Relaxed structures: Imma BaAg2(112) on Pnma LaYO3(001)

2 cells of BaAg2(112) on 2 of LaYO3(001), with [11-1] along [100]; the film is strained by −3.4% and −4.2% in the plane and +3.7% along its normal. The learned potential PET-MAD placed the film on the substrate, for up to three pairs of terminations. DFT then relaxed up to 6 Å on each side of the interface, with the rest of the substrate held and the rest of the film rigid, and the same atoms of each slab alone.

The interface (32 Ag, 16 Ba, 28 La, 84 O and 28 Y atoms), relaxed in r2SCAN+rVV10:
188
Lattice="6.0746 0 0 0 16.9742 0 0 0 44.8" pbc="T T F"
O 2.26 0.183 6.63
O 2.263 4.059 6.634
O 2.26 8.67 6.63
O 2.263 12.546 6.634
O 0.551 6.366 7.042
O 0.551 14.853 7.042
La 2.94 6.367 7.157
La 2.94 14.854 7.157
La 3.257 2.121 7.337
La 3.257 10.608 7.337
Y 0.226 4.265 7.493
Y 0.224 8.466 7.493
Y 0.226 12.752 7.493
Y 0.224 16.953 7.493
O 5.654 2.121 7.634
O 5.654 10.609 7.634
O 4.309 4.893 8.53
O 4.305 7.842 8.524
O 4.309 13.38 8.53
O 4.305 16.329 8.524
O 1.014 4.527 9.45
O 1.011 8.207 9.45
O 1.014 13.014 9.45
O 1.011 16.694 9.45
O 2.721 2.122 9.576
O 2.721 10.609 9.576
La 5.748 6.364 10.212
La 5.748 14.851 10.212
Y 3.072 4.263 10.308
Y 3.071 8.466 10.308
Y 3.072 12.751 10.308
Y 3.071 16.953 10.308
La 0.363 2.122 10.487
La 0.363 10.609 10.487
O 3.391 6.366 11.092
O 3.391 14.853 11.092
O 4.896 0.587 11.465
O 4.896 3.657 11.465
O 4.896 9.074 11.465
O 4.896 12.144 11.465
O 1.859 0.587 12.147
O 1.859 3.657 12.147
O 1.859 9.074 12.147
O 1.859 12.144 12.147
O 0.364 6.365 12.509
O 0.364 14.852 12.509
La 3.339 2.122 13.18
La 3.339 10.609 13.18
Y 0 0 13.273
Y 0 4.244 13.273
Y 0 8.487 13.273
Y 0 12.731 13.273
La 2.735 6.365 13.366
La 2.735 14.852 13.366
O 5.711 2.122 14.037
O 5.711 10.609 14.037
O 4.215 4.83 14.399
O 4.215 7.901 14.399
O 4.215 13.317 14.399
O 4.215 16.388 14.399
O 1.178 4.83 15.081
O 1.178 7.901 15.081
O 1.178 13.317 15.081
O 1.178 16.388 15.081
O 2.674 2.122 15.443
O 2.674 10.609 15.443
La 5.772 6.365 16.114
La 5.772 14.852 16.114
Y 3.037 0 16.207
Y 3.037 4.244 16.207
Y 3.037 8.487 16.207
Y 3.037 12.731 16.207
La 0.302 2.122 16.3
La 0.302 10.609 16.3
O 3.401 6.365 16.971
O 3.401 14.852 16.971
O 4.896 0.587 17.333
O 4.896 3.657 17.333
O 4.896 9.074 17.333
O 4.896 12.144 17.333
O 1.859 0.587 18.015
O 1.859 3.657 18.015
O 1.859 9.074 18.015
O 1.859 12.144 18.015
O 0.364 6.365 18.377
O 0.364 14.852 18.377
La 3.339 2.122 19.048
La 3.339 10.609 19.048
Y 0 0 19.141
Y 0 4.244 19.141
Y 0 8.487 19.141
Y 0 12.731 19.141
La 2.735 6.365 19.234
La 2.735 14.852 19.234
O 5.711 2.122 19.904
O 5.711 10.609 19.904
O 4.215 4.83 20.267
O 4.215 7.901 20.267
O 4.215 13.317 20.267
O 4.215 16.388 20.267
O 1.281 4.881 20.867
O 1.235 7.889 20.925
O 1.279 13.368 20.863
O 1.237 16.445 20.933
O 2.693 2.112 21.368
O 2.693 10.571 21.388
La 5.725 6.378 21.874
La 5.777 14.825 21.945
Y 3.082 0.027 22.067
La 0.297 2.033 22.146
Y 3.05 4.227 22.069
Y 3.033 8.477 22.134
Y 3.012 12.689 22.083
La 0.249 10.556 22.239
O 5.206 4.013 22.797
O 3.341 6.331 22.827
O 3.333 14.846 22.765
O 5.175 0.129 22.945
O 5.099 12.484 22.885
O 5.149 8.573 22.998
O 1.685 11.967 23.871
O 1.943 3.628 23.953
O 2.075 0.428 24.14
O 1.919 8.902 24.115
O 0.433 14.804 24.356
Y 6 4.131 24.773
O 5.395 2.041 24.923
Y 5.82 12.733 24.898
La 2.827 15.081 24.909
Y 6.013 16.933 24.94
O 0.44 6.291 25.007
O 5.212 10.584 25.039
La 2.827 6.337 25.074
Y 5.893 8.482 25.061
La 3.176 2.297 25.427
La 2.932 10.694 25.358
O 3.765 13.07 25.71
O 4.119 4.528 25.833
O 4.16 7.774 26.311
O 4.441 16.234 26.336
Ag 0.861 2.652 27.641
Ba 5.657 5.797 27.688
Ag 4.914 11.156 27.837
Ag 2.674 0.568 28.108
Ag 0.584 9.136 28.096
Ba 3.433 14.054 28.053
Ag 2.668 4.58 28.529
Ba 5.772 16.572 28.685
Ba 3.381 8.139 28.765
Ag 0.388 13.199 28.873
Ag 4.615 2.642 29.142
Ag 2.263 11.155 29.08
Ag 0.205 7.836 30.604
Ag 3.014 16.317 30.634
Ba 1.803 2.41 30.857
Ag 2.024 5.821 31.009
Ba 5.165 10.896 31.013
Ag 5.078 14.382 31.118
Ag 4.851 1.334 31.724
Ag 2.065 9.862 31.724
Ba 4.965 4.768 31.929
Ba 2.01 13.278 31.996
Ag 3.878 7.803 32.242
Ag 0.735 16.344 32.263
Ag 1.989 4.537 33.645
Ag 5.026 13.024 33.645
Ba 0.843 7.582 33.965
Ba 3.88 16.069 33.965
Ag 3.888 2.545 34.169
Ag 0.851 11.032 34.169
Ag 3.857 6.514 34.833
Ag 0.819 15.002 34.833
Ba 0.798 1.469 34.964
Ba 3.835 9.956 34.964
Ag 5.751 4.563 35.336
Ag 2.714 13.05 35.336
Ag 3.857 1.176 36.748
Ag 0.819 9.663 36.748
Ba 2.693 4.243 37.008
Ba 5.73 12.73 37.008
Ag 2.739 7.692 37.148
Ag 5.777 16.179 37.148
Ag 5.66 3.149 37.78
Ag 2.623 11.636 37.78
Ba 5.784 6.701 38.092
Ba 2.747 15.188 38.092
Ag 1.444 1.205 38.193
Ag 4.481 9.692 38.193

The strained slab of Imma BaAg2(112) alone (32 Ag and 16 Ba atoms), relaxed in r2SCAN+rVV10:
48
Lattice="6.0746 0 0 0 16.9742 0 0 0 24" pbc="T T F"
Ag 1.48 2.668 6.762
Ba 0.148 5.634 6.799
Ag 4.517 11.155 6.762
Ba 3.185 14.121 6.799
Ag 3.301 0.701 7.172
Ag 0.263 9.188 7.172
Ag 3.193 4.679 7.805
Ag 0.156 13.166 7.805
Ba 3.235 8.119 7.96
Ba 0.198 16.606 7.96
Ag 5.12 2.704 8.201
Ag 2.083 11.192 8.201
Ag 0.174 7.801 9.625
Ag 3.211 16.288 9.625
Ba 2.097 2.405 9.981
Ba 5.134 10.892 9.981
Ag 2.058 5.846 10.128
Ag 5.095 14.333 10.128
Ag 5.085 1.345 10.791
Ag 2.048 9.832 10.791
Ba 5.077 4.783 10.992
Ba 2.039 13.27 10.992
Ag 3.922 7.818 11.301
Ag 0.885 16.305 11.301
Ag 2.067 4.532 12.688
Ag 5.104 13.019 12.688
Ba 0.921 7.577 13.009
Ba 3.958 16.064 13.009
Ag 3.966 2.539 13.213
Ag 0.929 11.026 13.213
Ag 3.935 6.509 13.877
Ag 0.898 14.996 13.877
Ba 0.876 1.464 14.008
Ba 3.913 9.951 14.008
Ag 5.829 4.557 14.379
Ag 2.792 13.044 14.379
Ag 3.935 1.17 15.791
Ag 0.897 9.658 15.791
Ba 2.771 4.237 16.051
Ba 5.808 12.725 16.051
Ag 2.817 7.686 16.192
Ag 5.855 16.173 16.192
Ag 5.739 3.144 16.823
Ag 2.701 11.631 16.823
Ba 5.862 6.696 17.136
Ba 2.825 15.183 17.136
Ag 1.522 1.199 17.237
Ag 4.56 9.686 17.237

The interface (32 Ag, 16 Ba, 28 La, 84 O and 28 Y atoms), relaxed in r2SCAN+rVV10:
188
Lattice="6.0746 0 0 0 16.9742 0 0 0 46.08" pbc="T T F"
O 2.26 0.183 6.638
O 2.263 4.059 6.641
O 2.26 8.67 6.638
O 2.263 12.546 6.641
O 0.551 6.366 7.05
O 0.551 14.853 7.05
La 2.94 6.367 7.165
La 2.94 14.854 7.165
La 3.257 2.121 7.345
La 3.257 10.608 7.345
Y 0.226 4.265 7.5
Y 0.224 8.466 7.5
Y 0.226 12.752 7.5
Y 0.224 16.953 7.5
O 5.654 2.121 7.642
O 5.654 10.609 7.642
O 4.309 4.893 8.538
O 4.305 7.842 8.531
O 4.309 13.38 8.538
O 4.305 16.329 8.531
O 1.014 4.527 9.458
O 1.011 8.207 9.458
O 1.014 13.014 9.458
O 1.011 16.694 9.458
O 2.721 2.122 9.584
O 2.721 10.609 9.584
La 5.748 6.364 10.219
La 5.748 14.851 10.219
Y 3.072 4.263 10.315
Y 3.071 8.466 10.316
Y 3.072 12.751 10.315
Y 3.071 16.953 10.316
La 0.363 2.122 10.495
La 0.363 10.609 10.495
O 3.391 6.366 11.1
O 3.391 14.853 11.1
O 4.896 0.587 11.473
O 4.896 3.657 11.473
O 4.896 9.074 11.473
O 4.896 12.144 11.473
O 1.859 0.587 12.155
O 1.859 3.657 12.155
O 1.859 9.074 12.155
O 1.859 12.144 12.155
O 0.364 6.365 12.517
O 0.364 14.852 12.517
La 3.339 2.122 13.188
La 3.339 10.609 13.188
Y 0 0 13.281
Y 0 4.244 13.281
Y 0 8.487 13.281
Y 0 12.731 13.281
La 2.735 6.365 13.374
La 2.735 14.852 13.374
O 5.711 2.122 14.044
O 5.711 10.609 14.044
O 4.215 4.83 14.407
O 4.215 7.901 14.407
O 4.215 13.317 14.407
O 4.215 16.388 14.407
O 1.178 4.83 15.088
O 1.178 7.901 15.088
O 1.178 13.317 15.088
O 1.178 16.388 15.088
O 2.674 2.122 15.451
O 2.674 10.609 15.451
La 5.772 6.365 16.122
La 5.772 14.852 16.122
Y 3.037 0 16.215
Y 3.037 4.244 16.215
Y 3.037 8.487 16.215
Y 3.037 12.731 16.215
La 0.302 2.122 16.308
La 0.302 10.609 16.308
O 3.401 6.365 16.978
O 3.401 14.852 16.978
O 4.896 0.587 17.341
O 4.896 3.657 17.341
O 4.896 9.074 17.341
O 4.896 12.144 17.341
O 1.859 0.587 18.022
O 1.859 3.657 18.022
O 1.859 9.074 18.022
O 1.859 12.144 18.022
O 0.364 6.365 18.385
O 0.364 14.852 18.385
Y 0 0 19.148
La 3.339 2.122 19.055
Y 0 4.244 19.148
Y 0 8.487 19.148
La 3.339 10.609 19.055
Y 0 12.731 19.148
La 2.735 6.365 19.241
La 2.735 14.852 19.241
O 5.711 2.122 19.912
O 5.711 10.609 19.912
O 4.215 4.83 20.275
O 4.215 7.901 20.275
O 4.215 13.317 20.275
O 4.215 16.388 20.275
O 1.273 4.866 20.885
O 1.236 7.872 20.919
O 1.262 13.371 20.881
O 1.241 16.441 20.932
O 2.69 2.129 21.374
O 2.693 10.578 21.404
La 5.698 6.383 21.84
La 5.775 14.831 21.972
Y 3.084 0.034 22.065
Y 3.045 4.221 22.09
Y 3.008 8.482 22.141
Y 3.002 12.709 22.096
La 0.299 2.05 22.151
La 0.228 10.584 22.275
O 5.214 4.078 22.837
O 3.314 6.332 22.818
O 3.326 14.868 22.784
O 5.191 0.17 22.916
O 5.067 12.487 22.938
O 5.12 8.562 23.025
O 1.662 11.975 23.861
O 2.055 0.523 24.07
O 1.984 3.72 24.058
O 1.861 8.907 24.096
O 0.4 14.823 24.401
Y 5.991 4.148 24.808
Y 6.048 0.006 24.923
O 5.417 2.085 24.921
Y 5.795 12.748 24.974
La 2.837 15.137 24.951
La 2.8 6.247 25.05
Y 5.856 8.48 25.074
O 5.226 10.585 25.059
O 0.441 6.304 25.211
La 2.935 10.697 25.294
La 3.204 2.185 25.491
O 3.71 13.099 25.771
O 4.12 4.468 25.936
O 4.269 16.599 26.135
O 4.044 7.791 26.297
Ag 0.423 10.562 27.531
Ag 2.056 0.192 27.788
Ba 5.37 5.815 27.751
Ba 2.769 13.608 28.092
Ba 2.76 8.202 28.545
Ag 2.314 4.754 28.606
Ag 5.822 13.047 28.605
Ba 5.248 16.459 28.55
Ag 0.785 2.475 28.817
Ag 4.173 10.886 29.182
Ag 2.461 16.292 30.449
Ag 5.655 7.866 30.468
Ba 3.652 2.408 30.665
Ba 0.857 10.834 30.845
Ag 3.699 5.863 30.899
Ag 0.636 14.303 30.967
Ag 0.655 1.324 31.541
Ba 0.695 4.726 31.732
Ag 3.857 9.76 31.701
Ba 3.787 13.22 31.868
Ag 1.907 7.775 32.089
Ag 4.86 16.299 32.061
Ag 3.757 4.491 33.505
Ag 0.719 12.978 33.505
Ba 4.901 7.543 33.829
Ba 1.864 16.03 33.829
Ag 1.831 2.539 34.049
Ag 4.869 11.026 34.049
Ag 1.879 6.396 34.623
Ag 4.916 14.883 34.623
Ba 4.913 1.455 34.784
Ba 1.876 9.942 34.784
Ag 6.022 4.529 35.243
Ag 2.985 13.016 35.243
Ag 1.927 1.129 36.612
Ag 4.964 9.616 36.612
Ag 2.984 7.66 36.8
Ag 6.021 16.148 36.8
Ba 2.986 4.231 37.042
Ba 6.023 12.719 37.042
Ag 0.019 3.019 37.606
Ag 3.057 11.506 37.606
Ag 4.325 1.019 38.112
Ba 5.91 6.602 38.067
Ag 1.288 9.506 38.112
Ba 2.872 15.089 38.067
Ag 2.767 7.188 39.448
Ag 5.804 15.675 39.448

The strained slab of Imma BaAg2(112) alone (32 Ag and 16 Ba atoms), relaxed in r2SCAN+rVV10:
48
Lattice="6.0746 0 0 0 16.9742 0 0 0 25.6" pbc="T T F"
Ba 5.46 5.389 6.892
Ba 2.425 13.883 6.893
Ag 2.549 0.729 7.164
Ag 5.587 9.222 7.166
Ag 2.428 4.774 7.935
Ba 2.574 8.115 7.924
Ag 5.466 13.257 7.934
Ba 5.611 16.604 7.924
Ag 0.779 2.626 8.324
Ag 3.811 11.114 8.326
Ag 5.664 7.747 9.586
Ag 2.626 16.235 9.589
Ba 3.725 2.383 9.968
Ba 0.686 10.869 9.969
Ag 3.749 5.838 10.167
Ag 0.712 14.324 10.165
Ag 0.735 1.291 10.857
Ag 3.77 9.778 10.858
Ba 0.724 4.757 11.035
Ba 3.762 13.246 11.035
Ag 1.877 7.796 11.303
Ag 4.915 16.284 11.303
Ag 3.768 4.499 12.722
Ag 0.731 12.986 12.722
Ba 4.913 7.552 13.047
Ba 1.876 16.039 13.047
Ag 1.843 2.547 13.266
Ag 4.88 11.035 13.266
Ag 1.89 6.404 13.84
Ag 4.928 14.891 13.84
Ba 4.925 1.463 14.002
Ba 1.887 9.95 14.002
Ag 6.034 4.537 14.461
Ag 2.996 13.024 14.461
Ag 1.939 1.137 15.83
Ag 4.976 9.624 15.83
Ag 2.995 7.669 16.018
Ag 6.033 16.156 16.018
Ba 2.998 4.24 16.26
Ba 6.035 12.727 16.26
Ag 0.031 3.027 16.823
Ag 3.068 11.514 16.823
Ag 4.337 1.027 17.33
Ba 5.921 6.611 17.285
Ag 1.3 9.514 17.33
Ba 2.884 15.098 17.285
Ag 2.779 7.196 18.666
Ag 5.816 15.683 18.666

The interface (32 Ag, 16 Ba, 28 La, 84 O and 28 Y atoms), relaxed in r2SCAN+rVV10:
188
Lattice="6.0746 0 0 0 16.9742 0 0 0 46.08" pbc="T T F"
O 2.26 0.183 6.902
O 2.263 4.059 6.906
O 2.26 8.67 6.902
O 2.263 12.546 6.906
O 0.551 6.366 7.314
O 0.551 14.853 7.314
La 2.94 6.367 7.429
La 2.94 14.854 7.429
La 3.257 2.121 7.609
La 3.257 10.608 7.609
Y 0.226 4.265 7.765
Y 0.224 8.466 7.765
Y 0.226 12.752 7.765
Y 0.224 16.953 7.765
O 5.654 2.121 7.906
O 5.654 10.609 7.906
O 4.309 4.893 8.802
O 4.305 7.842 8.796
O 4.309 13.38 8.802
O 4.305 16.329 8.796
O 1.014 4.527 9.722
O 1.011 8.207 9.722
O 1.014 13.014 9.722
O 1.011 16.694 9.722
O 2.721 2.122 9.848
O 2.721 10.609 9.848
La 5.748 6.364 10.484
La 5.748 14.851 10.484
Y 3.072 4.263 10.58
Y 3.071 8.466 10.58
Y 3.072 12.751 10.58
Y 3.071 16.953 10.58
La 0.363 2.122 10.759
La 0.363 10.609 10.759
O 3.391 6.366 11.364
O 3.391 14.853 11.364
O 4.896 0.587 11.738
O 4.896 3.657 11.738
O 4.896 9.074 11.738
O 4.896 12.144 11.738
O 1.859 0.587 12.419
O 1.859 3.657 12.419
O 1.859 9.074 12.419
O 1.859 12.144 12.419
O 0.364 6.365 12.781
O 0.364 14.852 12.781
Y 0 0 13.545
La 3.339 2.122 13.452
Y 0 4.244 13.545
Y 0 8.487 13.545
La 3.339 10.609 13.452
Y 0 12.731 13.545
La 2.735 6.365 13.638
La 2.735 14.852 13.638
O 5.711 2.122 14.309
O 5.711 10.609 14.309
O 4.215 4.83 14.671
O 4.215 7.901 14.671
O 4.215 13.317 14.671
O 4.215 16.388 14.671
O 1.178 4.83 15.353
O 1.178 7.901 15.353
O 1.178 13.317 15.353
O 1.178 16.388 15.353
O 2.674 2.122 15.715
O 2.674 10.609 15.715
La 5.772 6.365 16.386
La 5.772 14.852 16.386
Y 3.037 0 16.479
Y 3.037 4.244 16.479
Y 3.037 8.487 16.479
Y 3.037 12.731 16.479
La 0.302 2.122 16.572
La 0.302 10.609 16.572
O 3.401 6.365 17.243
O 3.401 14.852 17.243
O 4.896 0.587 17.605
O 4.896 3.657 17.605
O 4.896 9.074 17.605
O 4.896 12.144 17.605
O 1.859 0.587 18.287
O 1.859 3.657 18.287
O 1.859 9.074 18.287
O 1.859 12.144 18.287
O 0.364 6.365 18.649
O 0.364 14.852 18.649
La 3.339 2.122 19.32
La 3.339 10.609 19.32
Y 0 0 19.413
Y 0 4.244 19.413
Y 0 8.487 19.413
Y 0 12.731 19.413
La 2.735 6.365 19.506
La 2.735 14.852 19.506
O 5.711 2.122 20.176
O 5.711 10.609 20.176
O 4.215 4.83 20.539
O 4.215 7.901 20.539
O 4.215 13.317 20.539
O 4.215 16.388 20.539
O 1.305 4.93 21.129
O 1.234 7.947 21.226
O 1.254 13.318 21.152
O 1.247 16.395 21.174
O 2.694 2.123 21.636
O 2.695 10.561 21.662
La 5.735 6.383 22.143
La 5.749 14.841 22.199
Y 3.055 0.029 22.34
Y 3.028 12.679 22.332
La 0.286 2.03 22.45
Y 3.035 4.242 22.379
Y 3.061 8.477 22.441
La 0.287 10.549 22.44
O 5.222 4.103 23.021
O 3.291 14.829 23.009
O 5.158 0.095 23.138
O 3.339 6.352 23.19
O 5.096 12.399 23.16
O 5.19 8.615 23.303
O 1.853 3.506 24.194
O 1.779 12.092 24.195
O 1.898 0.442 24.334
O 2.03 8.949 24.461
O 0.281 14.832 24.669
O 5.201 2.069 24.965
Y 5.929 4.139 25.006
Y 5.852 12.708 25.143
La 2.644 14.947 25.131
Y 5.853 16.969 25.19
O 0.501 6.282 25.268
Y 6.002 8.515 25.34
La 2.883 6.476 25.469
O 5.283 10.588 25.479
La 3.054 2.149 25.687
La 3.009 10.819 25.7
O 3.876 13.121 26.041
O 4.055 4.558 26.125
O 3.999 16.488 26.275
O 4.412 7.837 26.755
Ag 0.484 2.413 27.863
Ba 5.582 5.708 27.929
Ag 0.555 11.231 27.968
Ba 4.192 14.538 28.141
Ag 1.472 8.562 28.255
Ag 4.412 0.791 28.462
Ag 1.054 13.715 29.059
Ba 4.43 8.886 29.2
Ag 2.78 6.048 29.68
Ba 1.316 0.165 30.024
Ag 1.333 3.77 30.155
Ag 4.81 12.16 30.154
Ba 4.404 2.865 30.998
Ag 1.247 7.921 30.977
Ag 4.345 16.474 31.019
Ba 1.628 11.161 31.062
Ag 5.388 5.95 31.321
Ag 2.712 14.216 31.314
Ag 1.412 2.486 32.691
Ag 4.53 10.932 32.691
Ba 2.473 5.577 33.035
Ba 5.628 14.048 32.993
Ag 5.599 0.566 33.291
Ag 2.592 8.994 33.282
Ag 5.625 4.516 33.929
Ag 2.588 13.003 33.929
Ba 5.641 7.941 34.072
Ba 2.603 16.428 34.072
Ag 3.741 2.518 34.401
Ag 0.703 11.005 34.401
Ag 2.561 7.694 35.796
Ag 5.598 16.181 35.796
Ba 0.697 2.248 36.152
Ba 3.734 10.735 36.152
Ag 0.671 5.73 36.319
Ag 3.709 14.217 36.319
Ag 3.74 1.143 36.889
Ag 0.703 9.63 36.889
Ba 3.76 4.615 37.112
Ba 0.723 13.102 37.112
Ag 4.849 7.704 37.437
Ag 1.812 16.191 37.437
Ag 0.71 4.355 38.793
Ag 3.747 12.842 38.793
Ag 5.028 2.289 39.098
Ag 1.991 10.776 39.098
Ba 1.73 7.497 39.174
Ba 4.768 15.985 39.174

The strained slab of Imma BaAg2(112) alone (32 Ag and 16 Ba atoms), relaxed in r2SCAN+rVV10:
48
Lattice="6.0746 0 0 0 16.9742 0 0 0 25.6" pbc="T T F"
Ba 0.48 6.03 7.201
Ba 3.311 14.08 7.167
Ag 0.039 2.685 7.319
Ag 0.073 11.902 7.43
Ag 4.545 0.426 7.565
Ag 1.298 9.419 7.582
Ag 3.38 5.849 8.932
Ag 0.269 14.278 8.875
Ba 4.386 9.02 9.077
Ba 1.437 0.384 9.223
Ag 1.419 3.905 9.474
Ag 4.424 12.405 9.647
Ag 1.443 7.846 9.99
Ag 4.512 16.178 10.052
Ba 4.469 2.796 10.186
Ba 1.388 11.277 10.356
Ag 5.647 5.877 10.587
Ag 2.537 14.321 10.593
Ag 1.418 2.511 11.966
Ag 4.432 10.961 12.037
Ba 2.549 5.588 12.285
Ag 5.59 0.528 12.42
Ba 5.564 14.089 12.391
Ag 2.56 8.967 12.452
Ag 5.627 4.526 13.173
Ag 2.59 13.013 13.173
Ba 5.643 7.951 13.316
Ba 2.605 16.439 13.316
Ag 3.743 2.527 13.646
Ag 0.705 11.015 13.646
Ag 2.563 7.704 15.041
Ag 5.6 16.191 15.041
Ba 0.699 2.258 15.396
Ba 3.736 10.745 15.396
Ag 0.673 5.74 15.563
Ag 3.711 14.227 15.563
Ag 3.742 1.153 16.133
Ag 0.705 9.64 16.133
Ba 3.762 4.625 16.356
Ba 0.724 13.113 16.356
Ag 4.851 7.714 16.681
Ag 1.814 16.201 16.681
Ag 0.712 4.365 18.037
Ag 3.749 12.852 18.037
Ag 5.03 2.299 18.343
Ag 1.993 10.786 18.343
Ba 1.732 7.507 18.418
Ba 4.77 15.995 18.418
